Relaxed surfaces of IrNb3B4 (P-6m2)

Miller indices refer to the conventional cell with roughly a = 3.1 Å, c = 10.6 Å. A slab's termination, or an adsorbate's site, needn't be the most stable one. Unless it was free, the lattice is the bulk crystal's, which may come from another functional.

A (0001) slab with Ir beyond the crystal's formula (4 B, 2 Ir and 3 Nb atoms), relaxed in r2SCAN:
9
Lattice="3.075 0 0 -1.5375 2.663 0 0 0 25.6035" pbc="T T F"
Ir 0 1.775 7.534
Nb 0 0 9.503
B 1.538 0.888 11.125
B 0 1.775 11.138
Nb 0 0 12.802
B 1.538 0.888 14.478
B 0 1.775 14.465
Nb 0 0 16.101
Ir 0 1.775 18.07

A (0001) slab with B4Nb3 beyond the crystal's formula (8 B, 1 Ir and 6 Nb atoms), relaxed in r2SCAN:
15
Lattice="3.075 0 0 -1.5375 2.663 0 0 0 32.1418" pbc="T T F"
Nb 0 0 7.448
B 1.538 0.888 8.957
B 0 1.775 8.971
Nb 0 0 10.645
B 1.538 0.888 12.338
B 0 1.775 12.321
Nb 0 0 13.932
Ir 0 1.775 16.071
Nb 0 0 18.21
B 1.538 0.888 19.804
B 0 1.775 19.821
Nb 0 0 21.497
B 1.538 0.888 23.185
B 0 1.775 23.171
Nb 0 0 24.694

A (0001) slab (8 B, 2 Ir and 6 Nb atoms), relaxed in r2SCAN:
16
Lattice="3.075 0 0 0 5.3261 0 0 0 25.6035" pbc="T T F"
Ir 1.538 4.315 7.657
Nb 0 0.027 9.507
Nb 1.538 2.705 9.488
B 1.538 0.905 11.122
B 0 1.781 11.129
B 0 3.564 11.098
B 1.538 4.45 11.126
Nb 0 0.007 12.804
Nb 1.538 2.67 12.799
B 1.538 0.901 14.505
B 0 1.787 14.477
B 0 3.568 14.481
B 1.538 4.444 14.474
Nb 0 0.042 16.116
Nb 1.538 2.69 16.097
Ir 0 1.652 17.946
